Relaxed structures from a DFT study of interstitial Li at the double Shockley stacking fault (6,2) on (0001) in SiC (P63mc); 4H polytype

They can include metastable forms, forms that only their symmetry keeps from distorting, and reference structures, such as a clean host or a free molecule. Many lattices were held, and may come from another functional. Learned potentials proposed many of the starting structures, and made any amorphous part.

A periodic cell with the fault and a point defect at one site (144 C, 1 Li and 144 Si atoms, charge +1), relaxed in r2SCAN:
289
Lattice="9.2277 -5.3276 0 0 10.6552 0 -1.538 0.8879 30.1994" pbc="T T T"
Si 7.689 -2.665 0.004
Si 3.075 -0.001 0.005
Si 6.151 -0.001 0.005
Si 1.537 2.663 0.005
Si 4.613 2.663 0.005
Si 7.689 2.663 0.004
Si -0.001 5.327 0.004
Si 3.075 5.327 0.005
Si 6.151 5.327 0.004
Si 1.537 7.991 0.004
Si 4.613 7.991 0.004
Si -0.001 10.654 0.005
C 7.689 -2.665 1.894
C 3.075 -0.001 1.895
C 6.151 -0.001 1.894
C 1.537 2.663 1.895
C 4.613 2.663 1.895
C 7.689 2.663 1.894
C -0.001 5.326 1.894
C 3.075 5.326 1.894
C 6.152 5.326 1.894
C 1.538 7.99 1.894
C 4.613 7.99 1.894
C 0 10.654 1.894
Si 6.151 -1.777 2.519
Si 1.538 0.887 2.52
Si 4.613 0.887 2.52
Si 7.689 0.887 2.519
Si -0.001 3.551 2.52
Si 3.075 3.55 2.52
Si 6.151 3.551 2.52
Si 1.537 6.214 2.519
Si 4.614 6.214 2.519
Si 7.689 6.215 2.519
Si 0 8.878 2.519
Si 3.075 8.878 2.52
C 7.69 -4.44 4.416
C 6.151 -1.777 4.416
C 1.537 0.887 4.418
C 4.613 0.887 4.418
C 7.689 0.887 4.416
C -0.001 3.551 4.418
C 3.075 3.55 4.418
C 6.152 3.551 4.418
C 1.537 6.214 4.416
C 4.614 6.214 4.416
C 0 8.878 4.416
C 3.075 8.878 4.418
Si 7.688 -2.664 5.033
Si 3.075 -0.001 5.033
Si 6.152 -0.001 5.031
Si 1.537 2.663 5.034
Si 4.614 2.663 5.033
Si 7.69 2.663 5.033
Si -0.001 5.327 5.033
Si 3.076 5.328 5.031
Si 6.152 5.327 5.033
Si 1.537 7.989 5.033
Si 4.613 7.989 5.033
Si -0.001 10.653 5.032
C 7.687 -2.663 6.926
C 3.075 -0.002 6.931
C 6.153 -0.002 6.925
C 1.536 2.664 6.931
C 4.615 2.664 6.931
C 7.691 2.664 6.926
C -0.002 5.328 6.925
C 3.076 5.329 6.925
C 6.153 5.328 6.925
C 1.537 7.988 6.925
C 4.614 7.988 6.926
C -0.002 10.653 6.925
Si 4.619 -0.894 7.544
Si -0.008 1.773 7.544
Si 3.075 1.776 7.543
Si 6.158 1.773 7.544
Si 1.536 4.446 7.544
Si 4.615 4.446 7.544
Si 1.532 9.762 7.544
Si 7.69 -0.889 7.553
Si 7.688 4.438 7.553
Si 0 7.103 7.552
Si 3.075 7.104 7.553
Si 6.151 7.103 7.552
C 4.626 -0.901 9.444
C -0.018 1.772 9.444
C 3.075 1.776 9.448
C 6.169 1.772 9.444
C 1.532 4.457 9.444
C 4.619 4.457 9.444
C 1.526 9.754 9.444
C 6.151 -3.552 9.452
C 7.689 -0.888 9.453
C 7.69 4.44 9.453
C 0 7.104 9.452
C 3.075 7.103 9.453
Si 3.076 -0.068 10.026
Si 1.478 2.698 10.026
Si 4.673 2.698 10.026
Si 7.679 -2.662 10.078
Si 6.155 -0.002 10.077
Si 7.7 2.666 10.078
Si -0.008 5.336 10.078
Si 3.076 5.332 10.077
Si 6.159 5.335 10.078
Si 1.534 7.981 10.078
Si 4.617 7.981 10.078
Si -0.004 10.653 10.077
Li 3.076 1.777 11.338
C 4.617 -2.659 11.967
C 7.693 -2.668 11.967
C 3.077 -0.005 11.969
C 6.17 -0.01 11.968
C 1.534 2.666 11.969
C 4.619 2.666 11.969
C 7.688 2.659 11.967
C 0.006 5.327 11.967
C 3.077 5.348 11.968
C 6.147 5.327 11.967
C 1.536 7.996 11.967
C -0.017 10.645 11.968
Si 6.159 -1.784 12.604
Si 1.479 0.853 12.649
Si 4.674 0.853 12.649
Si 7.701 0.887 12.604
Si -0.007 3.556 12.605
Si 3.077 3.621 12.649
Si 6.16 3.556 12.605
Si 1.534 6.225 12.604
Si 4.619 6.225 12.604
Si 7.68 6.215 12.604
Si -0.005 8.871 12.604
Si 3.077 8.87 12.605
C 7.689 -4.44 14.487
C 3.077 -1.774 14.487
C 6.154 -1.777 14.487
C 1.533 0.885 14.504
C 4.621 0.885 14.505
C 7.693 0.888 14.487
C 0.002 3.551 14.486
C 3.077 3.559 14.504
C 6.152 3.551 14.486
C 1.539 6.217 14.487
C 4.616 6.217 14.486
C 0 8.878 14.486
Si 6.153 -3.552 15.122
Si 4.617 -0.896 15.129
Si 7.691 -0.888 15.122
Si -0.007 1.779 15.129
Si 3.077 1.776 15.126
Si 6.162 1.779 15.129
Si 1.533 4.446 15.129
Si 4.622 4.446 15.129
Si 7.691 4.44 15.121
Si 0.001 7.104 15.122
Si 3.077 7.103 15.121
Si 1.537 9.759 15.129
C 6.153 -3.551 17.003
C 4.616 -0.89 17.005
C 7.691 -0.888 17.002
C 0 1.777 17.005
C 3.077 1.776 17.002
C 6.155 1.777 17.005
C 1.538 4.441 17.005
C 4.617 4.441 17.005
C 7.691 4.44 17.002
C 0.001 7.104 17.003
C 3.077 7.104 17.002
C 1.539 9.766 17.005
Si 4.615 -2.665 17.637
Si 7.69 -2.663 17.637
Si 0.001 0 17.636
Si 3.077 -0.001 17.636
Si 6.154 0 17.636
Si 1.538 2.665 17.636
Si 4.616 2.665 17.636
Si 7.693 2.665 17.637
Si 0 5.329 17.637
Si 3.077 5.329 17.636
Si 6.155 5.329 17.637
Si 1.539 7.99 17.637
C 4.615 -2.664 19.517
C 7.69 -2.663 19.517
C 0.001 0.001 19.517
C 3.077 0.001 19.516
C 6.152 0.001 19.517
C 1.539 2.664 19.516
C 4.614 2.664 19.516
C 7.691 2.665 19.517
C 0 5.329 19.517
C 3.077 5.328 19.517
C 6.153 5.329 19.517
C 1.539 7.991 19.517
Si 7.691 -4.439 20.147
Si 3.077 -1.776 20.146
Si 6.152 -1.775 20.147
Si 1.539 0.889 20.147
Si 4.614 0.889 20.147
Si 7.69 0.889 20.147
Si 0 3.553 20.147
Si 3.076 3.552 20.147
Si 6.153 3.553 20.147
Si 1.539 6.216 20.147
Si 4.615 6.216 20.147
Si 0.001 8.88 20.147
C 7.69 -4.439 22.029
C 3.076 -1.775 22.028
C 6.151 -1.775 22.029
C 1.538 0.889 22.028
C 4.613 0.889 22.029
C 7.689 0.889 22.029
C 0 3.553 22.029
C 3.076 3.553 22.028
C 6.152 3.553 22.028
C 1.538 6.216 22.029
C 4.614 6.216 22.029
C 0 8.88 22.029
Si 6.151 -3.551 22.662
Si 1.538 -0.887 22.662
Si 4.613 -0.887 22.662
Si 7.689 -0.887 22.662
Si 0 1.777 22.662
Si 3.075 1.777 22.662
Si 6.151 1.777 22.662
Si 1.538 4.441 22.662
Si 4.613 4.441 22.662
Si 7.689 4.441 22.662
Si 0 7.105 22.662
Si 3.076 7.104 22.662
C 6.15 -3.551 24.551
C 1.537 -0.887 24.551
C 4.612 -0.887 24.551
C 7.688 -0.887 24.551
C -0.001 1.777 24.551
C 3.075 1.777 24.551
C 6.151 1.777 24.551
C 1.537 4.44 24.551
C 4.613 4.441 24.551
C 7.688 4.441 24.551
C -0.001 7.104 24.551
C 3.075 7.104 24.551
Si 7.689 -4.439 25.176
Si 3.075 -1.775 25.176
Si 6.151 -1.775 25.176
Si 1.537 0.889 25.175
Si 4.613 0.889 25.175
Si 7.688 0.889 25.176
Si -0.001 3.553 25.176
Si 3.075 3.553 25.176
Si 6.151 3.553 25.176
Si 1.537 6.216 25.176
Si 4.613 6.216 25.176
Si -0.001 8.88 25.176
C 7.688 -4.44 27.061
C 3.075 -1.776 27.061
C 6.15 -1.776 27.061
C 1.537 0.888 27.061
C 4.613 0.888 27.061
C 7.688 0.888 27.061
C -0.001 3.552 27.061
C 3.075 3.552 27.061
C 6.151 3.552 27.061
C 1.537 6.215 27.061
C 4.613 6.215 27.061
C -0.001 8.879 27.061
Si 4.613 -2.664 27.69
Si 7.688 -2.664 27.69
Si -0.001 0 27.69
Si 3.075 0 27.69
Si 6.151 0 27.69
Si 1.537 2.664 27.69
Si 4.613 2.664 27.69
Si 7.689 2.664 27.69
Si -0.001 5.327 27.69
Si 3.075 5.327 27.69
Si 6.151 5.328 27.69
Si 1.537 7.991 27.69
C 7.689 -2.665 29.584
C 3.075 -0.001 29.584
C 6.151 -0.001 29.584
C 1.537 2.663 29.584
C 4.613 2.663 29.584
C 7.689 2.663 29.584
C -0.001 5.327 29.584
C 3.075 5.327 29.584
C 6.151 5.327 29.584
C 1.537 7.99 29.584
C 4.613 7.991 29.584
C -0.001 10.654 29.584

A periodic cell with the fault and a point defect at one site (144 C, 1 Li and 144 Si atoms, charge +1), relaxed in r2SCAN:
289
Lattice="9.2277 -5.3276 0 0 10.6552 0 -1.538 0.8879 30.1994" pbc="T T T"
Si 4.614 -2.665 0.015
Si 7.69 -2.665 0.015
Si 0 -0.001 0.015
Si 3.076 -0.001 0.015
Si 6.152 -0.001 0.015
Si 1.538 2.663 0.015
Si 4.614 2.663 0.015
Si 7.69 2.663 0.015
Si 0 5.327 0.016
Si 3.076 5.327 0.015
Si 6.152 5.327 0.015
Si 1.538 7.991 0.015
C 4.614 -2.664 1.898
C 7.69 -2.664 1.898
C 0 0 1.898
C 3.076 0 1.898
C 6.152 0 1.898
C 1.538 2.663 1.898
C 4.614 2.663 1.898
C 7.69 2.663 1.898
C 0 5.327 1.898
C 3.076 5.327 1.898
C 6.152 5.327 1.898
C 1.538 7.991 1.898
Si 7.69 -4.44 2.53
Si 3.076 -1.776 2.53
Si 6.152 -1.776 2.53
Si 1.538 0.888 2.53
Si 4.614 0.888 2.53
Si 7.69 0.888 2.53
Si 0 3.551 2.53
Si 3.076 3.551 2.53
Si 6.152 3.551 2.53
Si 1.538 6.215 2.53
Si 4.614 6.215 2.53
Si 0 8.879 2.53
C 7.689 -4.439 4.421
C 3.076 -1.775 4.421
C 6.152 -1.775 4.421
C 1.538 0.888 4.421
C 4.614 0.888 4.421
C 7.69 0.889 4.421
C 0 3.552 4.421
C 3.076 3.552 4.421
C 6.151 3.552 4.421
C 1.538 6.216 4.421
C 4.613 6.216 4.421
C 0 8.88 4.421
Si 4.614 -2.663 5.044
Si 7.69 -2.663 5.043
Si 0 0.001 5.043
Si 3.076 0.001 5.043
Si 6.152 0.001 5.044
Si 1.538 2.664 5.044
Si 4.613 2.664 5.044
Si 7.689 2.665 5.044
Si 0 5.328 5.044
Si 3.075 5.328 5.044
Si 6.151 5.328 5.043
Si 1.538 7.992 5.044
C 4.613 -2.663 6.931
C 7.689 -2.663 6.931
C -0.001 0.001 6.931
C 3.075 0.001 6.931
C 6.151 0.001 6.931
C 1.537 2.665 6.931
C 4.613 2.665 6.931
C 7.689 2.665 6.931
C -0.001 5.329 6.931
C 3.075 5.329 6.931
C 6.151 5.329 6.931
C 1.537 7.993 6.931
Si 6.151 -3.551 7.558
Si 1.537 -0.886 7.558
Si 4.613 -0.887 7.558
Si 7.689 -0.887 7.558
Si -0.001 1.777 7.558
Si 3.075 1.777 7.558
Si 6.151 1.777 7.558
Si 1.537 4.441 7.559
Si 4.613 4.441 7.558
Si 7.689 4.441 7.558
Si -0.001 7.105 7.558
Si 3.075 7.105 7.558
C 6.151 -3.551 9.453
C 1.537 -0.886 9.453
C 4.613 -0.887 9.453
C 7.689 -0.887 9.453
C -0.001 1.777 9.454
C 3.075 1.777 9.454
C 6.151 1.777 9.453
C 1.537 4.441 9.454
C 4.613 4.441 9.453
C 7.689 4.441 9.453
C 0 7.105 9.454
C 3.075 7.105 9.453
Si 4.613 -2.663 10.071
Si 7.689 -2.663 10.072
Si 0 0.001 10.072
Si 3.075 0.001 10.072
Si 6.152 0.001 10.071
Si 1.537 2.665 10.072
Si 4.613 2.665 10.071
Si 7.689 2.665 10.071
Si 0 5.329 10.072
Si 3.075 5.329 10.071
Si 6.151 5.329 10.072
Si 1.538 7.993 10.072
C 4.615 -2.664 11.963
C 7.69 -2.663 11.965
C 0 0.001 11.964
C 3.077 0 11.964
C 6.153 0 11.963
C 1.539 2.664 11.965
C 4.614 2.664 11.963
C 7.69 2.665 11.963
C 0.001 5.328 11.964
C 3.076 5.328 11.963
C 6.152 5.328 11.964
C 1.539 7.993 11.963
Si 7.69 -4.439 12.582
Si 3.078 -1.776 12.582
Si 6.152 -1.775 12.582
Si 1.539 0.888 12.582
Si 4.616 0.888 12.582
Si 7.691 0.89 12.582
Si 0.001 3.553 12.582
Si 3.077 3.552 12.582
Si 6.151 3.551 12.582
Si 1.539 6.217 12.582
Si 4.613 6.215 12.582
Si 0.001 8.879 12.582
C 7.69 -4.44 14.48
C 3.08 -1.777 14.475
C 6.152 -1.776 14.477
C 1.54 0.887 14.48
C 4.618 0.886 14.475
C 7.691 0.891 14.476
C 0.001 3.553 14.48
C 3.078 3.552 14.477
C 6.15 3.55 14.475
C 1.539 6.219 14.476
C 4.612 6.214 14.475
C 0.001 8.879 14.477
Si 4.615 -0.888 15.098
Si 7.689 -0.882 15.089
Si 0.001 1.776 15.088
Si 3.084 1.774 15.089
Si 6.153 1.776 15.098
Si 1.541 4.446 15.089
Si 4.615 4.439 15.098
Si 7.687 4.435 15.089
Si 0.001 7.103 15.098
Si 3.077 7.103 15.098
Si 6.146 7.102 15.089
Si 1.544 9.762 15.089
C 4.615 -0.888 16.994
C 7.686 -0.872 16.984
C 0.002 1.775 16.989
C 3.095 1.772 16.984
C 6.154 1.775 16.992
C 4.617 4.44 16.994
C 7.68 4.426 16.984
C 1.546 4.456 16.984
C 0.002 7.102 16.994
C 3.078 7.103 16.992
C 6.136 7.099 16.984
C 1.551 9.753 16.984
Si 7.632 -2.63 17.571
Si 3.081 -0.003 17.619
Si 6.146 0.007 17.62
Si 1.6 2.698 17.57
Si 4.626 2.666 17.62
Si 7.689 2.653 17.62
Si 0.002 5.331 17.619
Si 3.085 5.335 17.62
Si 6.15 5.325 17.619
Si 1.543 7.98 17.62
Si 4.605 7.993 17.62
Si 0.002 10.585 17.571
Li 0.003 1.775 18.879
C 7.688 -2.662 19.513
C 3.095 -0.011 19.511
C 6.159 -0.002 19.51
C 1.545 2.665 19.513
C 4.613 2.658 19.51
C 7.689 2.667 19.51
C 0.002 5.347 19.511
C 3.072 5.326 19.51
C 6.136 5.317 19.511
C 1.542 7.995 19.51
C 4.619 7.986 19.51
C 0.002 10.649 19.513
Si 6.146 -1.773 20.147
Si 4.626 0.886 20.146
Si 7.687 0.896 20.146
Si 6.148 3.542 20.146
Si 3.086 3.555 20.147
Si 1.544 6.224 20.146
Si 4.605 6.213 20.146
Si 0.002 8.869 20.147
Si 3.084 8.869 20.146
Si 1.6 0.852 20.192
Si 0.002 3.62 20.192
Si 7.632 6.18 20.192
C 6.154 -1.778 22.028
C 1.545 0.883 22.047
C 4.616 0.886 22.028
C 7.69 0.888 22.028
C 3.076 3.55 22.028
C 6.152 3.55 22.028
C 0.001 3.558 22.047
C 1.539 6.216 22.028
C 4.613 6.214 22.028
C 7.685 6.211 22.047
C 0.001 8.88 22.028
C 3.078 8.877 22.028
Si 4.614 -0.889 22.667
Si 7.684 -0.883 22.676
Si 0.001 1.775 22.672
Si 3.086 1.777 22.676
Si 6.153 1.775 22.668
Si 1.546 4.445 22.676
Si 4.615 4.439 22.668
Si 7.689 4.43 22.676
Si 0.001 7.102 22.668
Si 3.077 7.102 22.668
Si 6.144 7.105 22.676
Si 1.541 9.757 22.676
C 6.15 -3.552 24.557
C 4.614 -0.889 24.553
C 7.688 -0.888 24.557
C 0 1.775 24.554
C 3.078 1.776 24.557
C 6.152 1.775 24.554
C 1.54 4.439 24.557
C 4.614 4.439 24.553
C 7.69 4.436 24.557
C 0 7.102 24.553
C 3.076 7.102 24.554
C 1.538 9.764 24.557
Si 6.15 -1.776 25.187
Si 1.539 0.886 25.186
Si 4.615 0.886 25.186
Si 7.689 0.888 25.186
Si 6.151 3.55 25.186
Si 0 3.552 25.186
Si 3.078 3.551 25.187
Si 1.538 6.216 25.186
Si 4.613 6.214 25.186
Si 7.689 6.214 25.186
Si 0 8.876 25.188
Si 3.077 8.877 25.186
C 6.151 -1.777 27.065
C 1.538 0.887 27.064
C 4.614 0.887 27.065
C 7.69 0.887 27.065
C 0 3.551 27.064
C 3.077 3.551 27.066
C 6.152 3.551 27.065
C 1.538 6.215 27.065
C 4.614 6.214 27.065
C 7.69 6.214 27.064
C 0 8.878 27.066
C 3.076 8.878 27.065
Si 7.69 -2.665 27.7
Si 3.077 -0.001 27.7
Si 6.152 -0.001 27.701
Si 1.538 2.663 27.7
Si 4.614 2.663 27.701
Si 7.69 2.663 27.701
Si 0 5.327 27.701
Si 3.076 5.327 27.701
Si 6.152 5.326 27.7
Si 1.538 7.99 27.701
Si 4.614 7.99 27.701
Si 0 10.654 27.7
C 4.614 -2.665 29.588
C 7.69 -2.665 29.587
C 0 -0.001 29.587
C 3.076 -0.001 29.587
C 6.152 -0.001 29.588
C 1.538 2.663 29.587
C 4.614 2.663 29.588
C 7.69 2.663 29.588
C 0 5.327 29.588
C 3.076 5.327 29.588
C 6.152 5.327 29.588
C 1.538 7.991 29.588
